Relaxed structures from a DFT study of the aqueous equilibrium [La(H2O)9]³⁺ + C2H6O7P2²⁻ ⇌ [La(C2H6O7P2)(H2O)6]⁺ + 3 H2O; ligand, in any protonation state: 1-hydroxyethane-1,1-diphosphonate

They can include metastable forms and fragments. Learned potentials proposed many of the starting structures.

A dissolved species (2 C, 20 H, 1 La, 14 O and 2 P atoms, charge +1, singlet), relaxed in B3LYP-D4 in a continuum of water:
39
pbc="F F F"
La -1.163 -0.871 0.406
O -0.102 1.476 0.45
P 0.594 2.196 -0.681
O 0.739 3.754 -0.314
O -0.047 2.141 -2.041
C 2.319 1.523 -0.892
C 3.387 2.398 -0.235
O 2.593 1.44 -2.302
P 2.401 -0.205 -0.221
O 1.163 -0.963 -0.659
O 3.696 -0.824 -0.955
O 2.709 -0.214 1.249
H 3.183 2.529 0.836
H 4.379 1.935 -0.346
H 3.404 3.386 -0.716
O -2.627 -0.905 2.644
O 0.431 -0.822 2.517
O -0.789 -2.716 -1.524
O -3.469 -2.05 -0.149
O -1.75 0.042 -2.032
O -2.997 1.123 0.579
O -0.902 -3.317 1.445
H 0.988 3.936 0.609
H 1.738 1.473 -2.77
H 3.633 -0.814 -1.926
H -2.145 -0.972 3.483
H -3.101 -0.058 2.687
H 1.326 -0.579 2.154
H 0.197 -0.109 3.129
H -0.869 -3.637 -1.232
H 0.169 -2.556 -1.61
H -3.788 -1.927 -1.057
H -4.21 -1.782 0.417
H -1.462 -0.61 -2.689
H -1.159 0.829 -2.161
H -2.41 1.89 0.467
H -3.604 1.16 -0.177
H -1.595 -3.952 1.204
H -0.858 -3.346 2.414

A dissolved species (2 C, 18 H, 1 La, 13 O and 2 P atoms, charge +1, singlet), relaxed in B3LYP-D4 in a continuum of water:
36
pbc="F F F"
La 1.05 0.915 0.959
O -1.294 0.052 0.556
P -1.671 -1.347 0.13
O -3.242 -1.466 0.443
O -0.913 -2.494 0.746
C -1.452 -1.518 -1.71
C -2.743 -1.294 -2.493
O -0.975 -2.848 -1.979
P -0.126 -0.343 -2.274
O -0.671 1.011 -2.631
O 0.375 -1.013 -3.652
O 1.002 -0.359 -1.261
H -2.55 -1.373 -3.573
H -3.486 -2.056 -2.213
H -3.162 -0.3 -2.286
O -0.517 2.787 1.992
O 2.601 2.509 2.405
O 0.306 0.244 3.416
O 3.551 0.651 0.192
O 1.555 -1.651 1.49
O 0.577 2.68 -0.915
H -3.608 -2.361 0.338
H -0.582 -3.192 -1.155
H 0.626 -1.949 -3.551
H -0.506 2.867 2.959
H -0.373 3.689 1.664
H 3.51 2.228 2.596
H 2.248 2.827 3.251
H -0.579 0.547 3.676
H 0.286 -0.719 3.537
H 3.644 0.306 -0.71
H 4.116 1.439 0.224
H 0.696 -2.08 1.237
H 2.211 -2.012 0.875
H 0.024 3.438 -0.671
H 0.072 2.186 -1.616

A dissolved species (2 C, 20 H, 1 La, 14 O and 2 P atoms, charge +1, singlet), relaxed in B3LYP-D4 in a continuum of water:
39
pbc="F F F"
La -1.213 -0.733 0.558
O -0.018 1.539 0.308
P 0.653 2.092 -0.928
O 0.874 3.674 -0.752
O -0.046 1.908 -2.247
C 2.338 1.32 -1.118
C 3.464 2.21 -0.592
O 2.561 1.075 -2.517
P 2.365 -0.329 -0.264
O 1.077 -1.067 -0.572
O 3.599 -1.084 -0.975
O 2.734 -0.198 1.186
H 3.305 2.465 0.465
H 4.431 1.693 -0.682
H 3.506 3.139 -1.178
O 0.5 -0.585 2.601
O -2.509 -0.241 2.831
O -0.949 -2.878 -1.07
O -3.606 -1.834 0.2
O -1.759 -0.156 -1.988
O -2.922 1.353 0.421
O -1.169 -2.923 2.082
H 1.164 3.949 0.135
H 1.693 1.087 -2.961
H 3.507 -1.154 -1.941
H 1.385 -0.412 2.178
H 0.322 0.184 3.163
H -3.35 0.217 2.673
H -2.729 -1.001 3.391
H -1.04 -3.764 -0.687
H 0.007 -2.755 -1.214
H -3.95 -1.785 -0.706
H -4.313 -1.471 0.757
H -1.467 -0.887 -2.553
H -1.157 0.604 -2.202
H -2.299 2.068 0.209
H -3.516 1.303 -0.345
H -0.403 -2.832 2.671
H -1.071 -3.791 1.662

A dissolved species (2 C, 20 H, 1 La, 14 O and 2 P atoms, charge +1, singlet), relaxed in B3LYP-D4 in a continuum of water:
39
pbc="F F F"
La -1.236 -0.751 0.377
O -0.041 1.54 0.478
P 0.711 2.237 -0.631
O 0.924 3.782 -0.242
O 0.097 2.231 -2.005
C 2.404 1.48 -0.815
C 3.498 2.294 -0.125
O 2.706 1.401 -2.219
P 2.382 -0.257 -0.165
O 1.121 -0.95 -0.647
O 3.665 -0.929 -0.873
O 2.648 -0.298 1.313
H 3.278 2.423 0.944
H 4.469 1.785 -0.221
H 3.574 3.286 -0.592
O -2.745 -0.73 2.567
O 0.307 -0.766 2.528
O -0.862 -2.679 -1.485
O -3.605 -1.72 -0.365
O -1.597 0.138 -2.113
O -2.929 1.331 0.396
O -1.043 -3.179 1.475
H 1.154 3.941 0.69
H 1.865 1.484 -2.707
H 3.626 -0.905 -1.845
H -3.65 -0.397 2.464
H -2.832 -1.568 3.048
H 1.221 -0.576 2.183
H 0.096 -0.029 3.122
H -0.928 -3.575 -1.12
H 0.094 -2.508 -1.564
H -4.152 -2.072 0.355
H -3.555 -2.436 -1.018
H -1.265 -0.512 -2.751
H -0.993 0.922 -2.193
H -2.293 2.064 0.339
H -3.463 1.4 -0.411
H -1.81 -3.769 1.405
H -0.841 -3.135 2.423

A dissolved species (2 C, 22 H, 1 La, 15 O and 2 P atoms, charge +1, singlet), relaxed in B3LYP-D4 in a continuum of water:
42
pbc="F F F"
La -0.77 -0.127 -0.97
O 2.648 1.525 0.554
P 1.925 1.748 2.001
O 2.982 1.898 3.046
O 0.929 2.852 1.756
C 0.895 0.228 2.356
C 0.665 0.12 3.866
O -0.373 0.372 1.674
P 1.49 -1.369 1.641
O 1.389 -1.207 0.14
O 3.015 -1.546 2.108
O 0.707 -2.498 2.243
H -0.076 -0.665 4.069
H 1.599 -0.129 4.388
H 0.287 1.072 4.268
O -2.66 -1.594 -2.158
O 1.479 0.978 -1.9
O 0.371 -2.33 -2.044
O -2.985 0.419 0.407
O -1.515 -2.238 0.532
O -0.614 0.07 -3.747
O -0.607 2.481 -0.438
O -2.611 1.39 -2.349
H 0.836 -2.17 -2.88
H -0.809 -2.473 1.18
H -2.306 -2.35 -2.652
H -3.201 -0.357 0.95
H -0.812 -0.739 -4.244
H 1.948 1.212 -1.067
H -0.019 2.684 0.337
H -2.167 1.336 -3.214
H 3.669 -1.033 1.603
H 3.515 1.09 0.61
H -1.653 -3.037 0.002
H 1.058 -2.295 -1.347
H -2.559 2.323 -2.09
H -0.775 1.218 1.936
H 0.243 0.374 -4.084
H -3.756 0.547 -0.168
H -0.249 2.994 -1.178
H -3.179 -1.09 -2.804
H 2.046 0.32 -2.331

A dissolved species (2 C, 16 H, 1 La, 12 O and 2 P atoms, charge +1, singlet), relaxed in B3LYP-D4 in a continuum of water:
33
pbc="F F F"
La -1.071 -0.569 -0.698
O -0.367 -1.089 1.666
P 0.87 -0.483 2.298
O 0.962 -0.341 3.777
O 2.068 -1.418 1.714
C 1.154 1.115 1.401
C 2.43 1.819 1.849
O 1.202 0.767 -0.007
P -0.349 2.197 1.505
O -1.381 1.552 0.597
O 0.112 3.592 0.834
O -0.697 2.487 2.923
H 2.621 2.698 1.218
H 2.34 2.147 2.894
H 3.291 1.137 1.772
O 0.073 0.501 -2.8
O -2.719 -2.379 0.252
O 0.97 -2.252 -0.838
O -1.77 -2.101 -2.749
O -3.359 0.385 -1.595
H 1.549 -2.097 -0.065
H -3.097 -3.036 -0.354
H -3.638 0.166 -2.498
H 0.934 0.919 -2.637
H -1.169 -2.832 -2.962
H 2.944 -1.26 2.107
H 0.201 3.554 -0.134
H 0.195 -0.047 -3.591
H -3.498 1.342 -1.508
H 1.548 -2.19 -1.614
H 2.009 0.255 -0.188
H -2.421 -2.88 1.027
H -1.938 -1.657 -3.596

A dissolved species (2 C, 20 H, 1 La, 14 O and 2 P atoms, charge +1, singlet), relaxed in B3LYP-D4 in a continuum of water:
39
pbc="F F F"
La -0.761 -0.155 -1.067
O 3.167 1.485 0.965
P 2.01 1.876 2.042
O 2.733 2.19 3.307
O 1.088 2.896 1.415
C 0.95 0.34 2.247
C 0.661 0.077 3.725
O -0.298 0.564 1.543
P 1.647 -1.151 1.403
O 1.491 -0.873 -0.081
O 3.196 -1.227 1.81
O 0.988 -2.397 1.917
H -0.068 -0.74 3.818
H 1.579 -0.207 4.259
H 0.247 0.978 4.203
O -2.554 -1.444 -2.509
O 0.373 -2.314 -2.133
O -3.042 0.069 0.305
O -1.374 -2.287 0.486
O -0.03 0.48 -3.539
O 0.571 2.098 -1.113
O -2.375 1.723 -2.065
H 0.699 -2.204 -3.04
H -0.584 -2.478 1.051
H -2.219 -2.168 -3.062
H -3.081 -0.779 0.78
H -0.197 -0.203 -4.208
H 0.23 2.803 -1.682
H -3.329 1.547 -2.069
H 3.695 -0.449 1.488
H 2.856 1.442 0.043
H -1.518 -3.09 -0.037
H 1.164 -2.258 -1.564
H -2.148 1.923 -2.987
H -0.448 1.529 1.526
H 0.911 0.697 -3.633
H -3.855 0.102 -0.223
H 0.721 2.505 -0.22
H -3.097 -0.9 -3.1

A dissolved species (2 C, 18 H, 1 La, 13 O and 2 P atoms, charge +1, singlet), relaxed in B3LYP-D4 in a continuum of water:
36
pbc="F F F"
La 1.467 0.107 -0.666
O -0.548 1.514 -0.276
P -1.451 1.535 0.938
O -2.63 2.602 0.698
O -0.809 1.869 2.251
C -2.291 -0.109 1.053
C -3.551 -0.037 1.916
O -2.623 -0.471 -0.305
P -1.102 -1.375 1.725
O 0.2 -1.265 0.96
O -1.808 -2.773 1.313
O -1.055 -1.337 3.215
H -4.289 0.628 1.446
H -3.319 0.347 2.919
H -3.997 -1.038 2.023
O -0.494 -1.098 -1.984
O 1.868 1.385 1.627
O 3.902 1.148 -0.885
O 1.251 1.769 -2.738
O 2.571 -1.086 -2.761
O 3.159 -1.662 0.366
H -3.043 2.555 -0.182
H -3.277 -1.189 -0.289
H -1.711 -2.998 0.372
H -0.67 -0.748 -2.87
H -1.3 -0.892 -1.452
H 2.313 0.856 2.307
H 0.973 1.589 1.993
H 4.072 1.943 -0.355
H 4.181 1.381 -1.785
H 0.374 2.168 -2.851
H 1.475 1.398 -3.606
H 3.283 -1.709 -2.545
H 1.952 -1.592 -3.31
H 2.863 -2.06 1.2
H 4.064 -1.356 0.535

A dissolved species (2 C, 20 H, 1 La, 14 O and 2 P atoms, charge +1, singlet), relaxed in B3LYP-D4 in a continuum of water:
39
pbc="F F F"
La -0.437 -1.498 -0.01
O 0.751 0.378 1.344
P 1.85 1.31 0.885
O 2.49 2.057 2.16
O 3.002 0.706 0.133
C 1.11 2.639 -0.182
C 0.542 3.803 0.628
O 2.148 3.161 -1.021
P -0.229 1.859 -1.224
O 0.188 0.447 -1.573
O -0.196 2.667 -2.616
O -1.575 2.005 -0.563
H 1.355 4.317 1.16
H 0.047 4.527 -0.038
H -0.195 3.449 1.362
O 0.163 -2.023 2.556
O -2.129 0.124 1.35
O 0.168 -4.093 0.067
O -2.624 -0.751 -1.418
O 2.16 -1.807 -0.423
O -2.521 -2.98 0.716
O -0.266 -2.485 -2.469
H 1.845 2.356 2.824
H 2.712 2.424 -1.313
H -0.559 3.568 -2.567
H 0.505 -1.127 2.735
H -0.59 -2.139 3.157
H -3.057 -0.132 1.244
H -2.015 0.92 0.772
H -0.264 -4.602 0.771
H 1.118 -4.237 0.198
H -2.562 0.221 -1.351
H -2.517 -0.943 -2.363
H 2.577 -0.916 -0.288
H 2.365 -2.06 -1.335
H -3.329 -2.486 0.927
H -2.392 -3.586 1.463
H 0.332 -3.242 -2.577
H 0.03 -1.831 -3.121

A dissolved species (2 C, 16 H, 1 La, 12 O and 2 P atoms, charge +1, singlet), relaxed in B3LYP-D4 in a continuum of water:
33
pbc="F F F"
La 1.379 0.359 0.018
O -0.385 0.721 1.812
P -1.869 0.525 1.58
O -2.772 1.719 1.516
O -2.455 -0.441 2.725
C -2.024 -0.392 -0.024
C -3.289 -1.232 -0.13
O -0.833 -1.214 -0.091
P -1.838 0.847 -1.391
O -0.531 1.56 -1.07
O -3.078 1.844 -1.211
O -1.904 0.183 -2.73
H -4.183 -0.602 -0.014
H -3.3 -2.005 0.652
H -3.336 -1.721 -1.115
O 1.076 -0.569 -2.478
O 2.504 2.46 -1.067
O 3.822 -0.365 -0.674
O 2.792 1.138 2.093
O 1.805 -2.038 1.026
H -1.854 -1.16 2.986
H -0.878 -1.793 -0.871
H -3.164 2.08 -0.251
H 0.15 -0.452 -2.772
H 1.278 -1.506 -2.63
H 1.895 3.162 -1.349
H 3.213 2.914 -0.584
H 4.184 0.033 -1.481
H 4.001 -1.315 -0.756
H 2.372 1.062 2.965
H 3.685 0.774 2.203
H 2.518 -2.141 1.676
H 1.02 -2.434 1.436

A dissolved species (2 C, 18 H, 1 La, 13 O and 2 P atoms, charge +1, singlet), relaxed in B3LYP-D4 in a continuum of water:
36
pbc="F F F"
La 1.459 0.075 -0.599
O -0.573 1.472 -0.255
P -1.475 1.512 0.96
O -2.659 2.57 0.702
O -0.836 1.873 2.267
C -2.303 -0.134 1.107
C -3.569 -0.053 1.962
O -2.624 -0.528 -0.245
P -1.107 -1.374 1.814
O 0.201 -1.263 1.06
O -1.794 -2.788 1.42
O -1.076 -1.311 3.303
H -4.309 0.596 1.474
H -3.345 0.355 2.957
H -4.008 -1.054 2.089
O -0.481 -1.184 -1.898
O 1.835 1.318 1.721
O 3.8 1.286 -0.88
O 1.269 1.722 -2.683
O 2.575 -1.221 -2.629
O 3.298 -1.463 0.561
H -3.071 2.506 -0.177
H -3.278 -1.246 -0.217
H -1.694 -3.023 0.482
H -0.657 -0.859 -2.794
H -1.29 -0.971 -1.375
H 0.937 1.587 2.038
H 2.35 2.137 1.671
H 4.583 0.78 -0.608
H 4.013 1.634 -1.76
H 0.403 2.153 -2.761
H 1.431 1.322 -3.552
H 1.988 -1.532 -3.336
H 3.321 -0.8 -3.083
H 3.742 -2.096 -0.025
H 2.945 -1.998 1.289

A dissolved species (2 C, 16 H, 1 La, 12 O and 2 P atoms, charge +1, singlet), relaxed in B3LYP-D4 in a continuum of water:
33
pbc="F F F"
La 1.311 -0.947 -0.895
O 0.98 0.519 1.099
P -0.031 1.635 1.24
O 0.132 2.332 2.675
O 0.026 2.732 0.209
C -1.727 0.899 1.184
C -2.759 1.819 1.839
O -1.661 -0.362 1.878
P -2.159 0.565 -0.597
O -3.525 -0.029 -0.703
O -1.017 -0.226 -1.209
O -2.19 2.036 -1.252
H -2.533 1.936 2.908
H -2.761 2.812 1.369
H -3.766 1.386 1.736
O 1.486 1.507 -1.839
O 3.51 -1.426 0.457
O 0.305 -2.793 -2.473
O 0.026 -2.331 0.922
O 3.165 -1.272 -2.737
H 0.252 1.713 3.416
H -2.564 -0.693 2.014
H -1.385 2.537 -0.975
H 1.023 2.09 -1.19
H 2.387 1.858 -1.913
H 3.485 -1.332 1.423
H 4.01 -2.241 0.29
H -0.652 -2.934 -2.401
H 0.697 -3.682 -2.455
H -0.507 -3.068 0.585
H -0.622 -1.679 1.287
H 2.993 -1.912 -3.446
H 4.075 -1.446 -2.449

A dissolved species (2 C, 22 H, 1 La, 15 O and 2 P atoms, charge +1, singlet), relaxed in B3LYP-D4 in a continuum of water:
42
pbc="F F F"
La -1.593 -0.443 0.779
O 0.457 0.423 -0.271
P 0.875 1.335 -1.402
O 0.394 2.752 -1.309
O 0.347 0.72 -2.797
C 2.705 1.166 -1.502
C 3.352 1.656 -0.204
O 3.126 1.959 -2.622
P 3.16 -0.604 -1.885
O 4.624 -0.641 -2.194
O 2.857 -1.446 -0.524
O 2.173 -1.14 -2.894
H 3.105 2.715 -0.036
H 4.447 1.559 -0.273
H 3.006 1.073 0.661
O 0.268 0.55 2.463
O -1.923 2.185 0.253
O -2.79 0.678 2.867
O -2.015 -0.535 -1.847
O -4.2 0.032 0.307
O 0.261 -2.276 0.351
O -1.553 -2.072 2.885
O -2.865 -2.706 0.216
H 0.909 -0.089 -3.017
H 4.089 1.871 -2.716
H 3.533 -1.349 0.167
H 0.921 0.701 1.755
H 0.682 -0.087 3.064
H -1.152 2.535 -0.25
H -1.99 2.737 1.046
H -2.255 1.329 3.349
H -3.616 1.137 2.649
H -2.832 -0.104 -2.141
H -1.29 -0.091 -2.336
H -4.367 0.897 -0.1
H -4.626 -0.61 -0.282
H 0.367 -3.133 0.788
H 1.157 -1.988 0.076
H -1.672 -1.612 3.731
H -0.735 -2.585 2.989
H -2.649 -3.088 -0.65
H -2.693 -3.414 0.856

A dissolved species with 12 outer waters (2 C, 44 H, 1 La, 26 O and 2 P atoms, charge +1, singlet), relaxed in B3LYP-D4 in a continuum of water:
75
pbc="F F F"
La -0.956 -0.203 0.354
O 0.281 2.003 0.409
P 1.226 2.724 -0.534
O 1.757 4.036 0.179
O 0.664 3.075 -1.886
C 2.708 1.64 -0.874
C 4.017 2.435 -0.828
O 2.529 1.087 -2.194
P 2.75 0.224 0.307
O 1.543 -0.666 0.066
O 4.063 -0.589 -0.069
O 2.906 0.76 1.709
H 4.23 2.801 0.185
H 4.848 1.792 -1.152
H 3.958 3.3 -1.505
O -2.602 -0.401 2.54
O 0.434 -0.013 2.701
O -0.541 -2.042 -1.508
O -3.324 -0.974 -0.662
O -1.127 0.951 -2.096
O -2.802 1.794 0.551
O -1.281 -2.659 1.437
H 2.089 3.859 1.121
H 1.984 1.723 -2.696
H 3.927 -1.336 -0.74
H -3.539 -0.152 2.338
H -2.614 -1.345 2.761
H 1.32 0.365 2.493
H -0.01 0.586 3.339
H -1.305 -2.124 -2.122
H -0.353 -2.953 -1.173
H -3.707 -1.726 -0.186
H -3.218 -1.279 -1.589
H -0.976 0.466 -2.94
H -0.505 1.717 -2.125
H -2.39 2.499 1.105
H -3.026 2.197 -0.321
H -1.037 -3.396 0.843
H -0.667 -2.754 2.201
O -1.26 3.405 2.194
H -0.576 2.983 1.624
H -1.312 2.821 2.981
O -1.394 1.424 4.164
H -1.976 0.746 3.744
H -1.582 1.401 5.114
O 1.571 -1.346 -3.09
H 0.848 -1.624 -2.474
H 1.877 -0.483 -2.727
O -3.337 2.556 -2.031
H -4.148 2.106 -2.312
H -2.606 1.92 -2.223
O -2.676 -1.817 -3.25
H -3.025 -2.58 -3.734
H -2.073 -1.345 -3.87
O 2.077 -3.245 0.979
H 1.913 -2.346 0.608
H 1.721 -3.177 1.889
O -4.962 0.719 1.79
H -4.296 1.209 1.246
H -5.472 0.196 1.153
O 0.044 -4.4 -0.323
H 0.198 -5.26 -0.74
H 0.889 -4.128 0.129
O -0.651 -0.418 -4.46
H -0.527 0.094 -5.273
H 0.237 -0.758 -4.198
O 0.686 -2.614 3.355
H 0.637 -2.826 4.298
H 0.654 -1.626 3.281
O 3.676 -2.549 -1.771
H 2.918 -2.22 -2.316
H 3.301 -3.261 -1.227
O 2.655 3.32 2.534
H 1.948 3.34 3.198
H 2.766 2.362 2.298

A dissolved species with 12 outer waters (2 C, 44 H, 1 La, 26 O and 2 P atoms, charge +1, singlet), relaxed in B3LYP-D4 in a continuum of water:
75
pbc="F F F"
La -0.916 -0.447 0.416
O 0.146 1.854 0.89
P 0.91 2.789 -0.033
O 1.114 4.186 0.695
O 0.259 2.969 -1.39
C 2.643 2.16 -0.294
C 3.67 2.845 0.605
O 3.026 2.413 -1.651
P 2.652 0.323 0.011
O 1.412 -0.262 -0.648
O 3.952 -0.192 -0.747
O 2.823 0.023 1.479
H 3.396 2.748 1.663
H 4.661 2.389 0.458
H 3.735 3.913 0.353
O -2.528 -1.041 2.475
O 0.495 -0.411 2.762
O -0.5 -2.253 -1.566
O -3.243 -1.315 -0.496
O -1.367 0.835 -1.848
O -2.872 1.44 0.664
O -0.385 -2.917 1.267
H 0.259 4.56 1.086
H 2.291 2.182 -2.243
H 3.803 -0.711 -1.594
H -2.801 -0.224 2.944
H -2.049 -1.577 3.142
H 1.402 -0.242 2.398
H 0.228 0.436 3.189
H -1.093 -3.005 -1.416
H 0.416 -2.633 -1.487
H -3.521 -2.193 -0.196
H -3.418 -1.292 -1.473
H -1.198 0.37 -2.682
H -0.751 1.609 -1.827
H -2.716 2.28 0.162
H -3.643 1.021 0.249
H -0.384 -3.759 0.752
H -0.573 -3.127 2.203
O -0.687 -2.508 3.971
H -0.502 -2.771 4.884
H -0.067 -1.772 3.746
O 2.444 -2.821 1.371
H 1.464 -2.812 1.441
H 2.696 -1.883 1.502
O 3.45 -1.624 -2.913
H 2.755 -1.03 -3.307
H 4.138 -1.741 -3.586
O -3.684 -1.112 -3.17
H -2.785 -1.145 -3.574
H -4.165 -1.857 -3.56
O -1.01 -1.178 -3.972
H -0.777 -1.725 -3.177
H -0.88 -1.745 -4.748
O 1.965 -3.397 -1.314
H 2.272 -3.15 -0.408
H 2.544 -2.901 -1.933
O -1.197 5.042 1.607
H -1.738 4.663 0.874
H -1.414 4.505 2.386
O -2.285 3.791 -0.593
H -2.872 4.178 -1.26
H -1.434 3.589 -1.051
O -0.101 -5.121 -0.352
H 0.194 -5.935 0.083
H 0.692 -4.771 -0.805
O 1.481 0.117 -3.391
H 0.668 -0.267 -3.777
H 1.341 0.044 -2.418
O -0.333 2.15 3.54
H -1.304 2.026 3.603
H -0.163 2.215 2.57
O -3.06 1.558 3.353
H -3.122 1.683 2.373
H -3.856 1.959 3.732

A dissolved species with 12 outer waters (2 C, 42 H, 1 La, 25 O and 2 P atoms, charge +1, singlet), relaxed in B3LYP-D4 in a continuum of water:
72
pbc="F F F"
La 1.669 0.25 0.155
O -0.198 1.857 0.707
P -1.078 1.957 1.946
O -2.182 3.087 1.698
O -0.368 2.255 3.23
C -2.042 0.374 2.08
C -3.216 0.522 3.05
O -2.503 0.104 0.742
P -0.935 -1.03 2.579
O 0.275 -1.017 1.678
O -1.794 -2.335 2.215
O -0.661 -1.008 4.054
H -3.934 1.258 2.661
H -2.866 0.858 4.035
H -3.736 -0.439 3.176
O -0.607 -0.647 -1.02
O 2.201 1.36 2.538
O 4.052 1.292 -0.153
O 1.387 1.192 -2.351
O 2.583 -1.622 -1.5
O 3.137 -1.55 1.573
H -2.68 2.976 0.843
H -3.304 -0.495 0.728
H -1.545 -2.723 1.329
H -0.822 -0.4 -1.93
H -1.339 -0.302 -0.448
H 2.315 0.614 3.169
H 1.366 1.786 2.841
H 4.733 0.608 0.054
H 4.181 1.557 -1.094
H 0.589 1.778 -2.314
H 1.141 0.417 -2.902
H 3.53 -1.581 -1.703
H 2.104 -1.551 -2.367
H 2.771 -2.411 1.274
H 2.862 -1.454 2.513
O 2.149 -0.938 4.114
H 1.168 -1.01 4.207
H 2.52 -1.058 5.001
O -0.906 -3.235 -0.224
H -0.795 -2.304 -0.538
H 0.016 -3.511 -0.017
O 3.93 2.117 -2.778
H 2.99 1.815 -2.761
H 4.363 1.564 -3.445
O -5.714 0.831 -1.165
H -5.834 0.618 -2.103
H -4.944 1.442 -1.138
O -4.756 -1.239 0.394
H -4.638 -2.037 -0.143
H -5.159 -0.571 -0.214
O -3.373 2.295 -0.639
H -3.095 1.436 -0.239
H -2.642 2.504 -1.262
O 0.99 -1.287 -3.642
H 1.328 -1.423 -4.54
H 0.323 -2.006 -3.491
O -0.794 -3.306 -3.119
H -0.86 -3.467 -2.154
H -0.516 -4.153 -3.499
O -0.821 2.709 -1.793
H -0.656 3.677 -1.867
H -0.613 2.479 -0.854
O 5.627 -0.788 0.717
H 4.796 -1.192 1.065
H 5.945 -1.403 0.039
O 1.85 -3.642 0.204
H 2.131 -3.059 -0.54
H 2.255 -4.505 0.029
O -0.352 5.438 -1.952
H 0.167 5.705 -2.728
H -1.165 5.964 -2.012

A dissolved species with 12 outer waters (2 C, 42 H, 1 La, 25 O and 2 P atoms, charge +1, singlet), relaxed in B3LYP-D4 in a continuum of water:
72
pbc="F F F"
La 0.888 0.598 -0.258
O -1.419 1.559 0.202
P -2.323 1.332 1.403
O -3.683 2.131 1.19
O -1.735 1.717 2.73
C -2.804 -0.459 1.432
C -4.045 -0.692 2.296
O -3.084 -0.813 0.057
P -1.371 -1.489 2.023
O -0.104 -0.993 1.364
O -1.708 -2.942 1.441
O -1.394 -1.558 3.521
H -4.909 -0.177 1.853
H -3.893 -0.314 3.315
H -4.27 -1.768 2.355
O -0.909 -0.845 -1.594
O 1.007 1.881 2.066
O 3.12 2 -0.371
O 0.555 2.037 -2.503
O 2.193 -0.597 -2.204
O 2.806 -0.749 0.971
H -4.127 1.919 0.313
H -3.424 -1.724 0.035
H -1.242 -3.154 0.58
H -1.212 -0.548 -2.482
H -1.716 -0.786 -1.028
H 1.54 1.319 2.676
H 0.093 1.872 2.43
H 3.117 2.663 -1.101
H 3.883 1.404 -0.524
H -0.392 2.298 -2.546
H 0.694 1.439 -3.275
H 2.262 -1.533 -1.92
H 1.705 -0.572 -3.054
H 2.784 -0.529 1.934
H 3.694 -0.487 0.633
O 2.406 -2.954 -0.673
H 1.461 -3.221 -0.723
H 2.458 -2.302 0.061
O 5.07 -0.028 -0.408
H 5.931 0.069 0.025
H 5.117 -0.875 -0.922
O -0.364 -3.377 -0.837
H -0.56 -2.513 -1.284
H -0.708 -4.068 -1.422
O 5.001 -2.467 -1.669
H 5.003 -2.413 -2.637
H 4.096 -2.767 -1.435
O 0.818 -1.398 5.013
H -0.001 -1.485 4.454
H 1.138 -2.305 5.136
O 2.499 0.09 3.542
H 1.914 -0.476 4.119
H 3.244 0.366 4.097
O 2.623 3.828 -2.367
H 3.146 3.79 -3.181
H 1.825 3.274 -2.545
O 0.74 0.098 -4.467
H 1.041 0.271 -5.372
H -0.243 0.061 -4.501
O -2.205 2.425 -2.205
H -2.426 3.368 -2.203
H -1.969 2.185 -1.269
O -4.639 1.274 -1.163
H -4.293 0.384 -0.947
H -3.948 1.656 -1.742
O -2.595 1.287 5.289
H -2.314 1.437 4.355
H -2.975 2.133 5.568
O -1.935 0.248 -3.92
H -2.761 -0.116 -4.273
H -2.173 1.079 -3.453
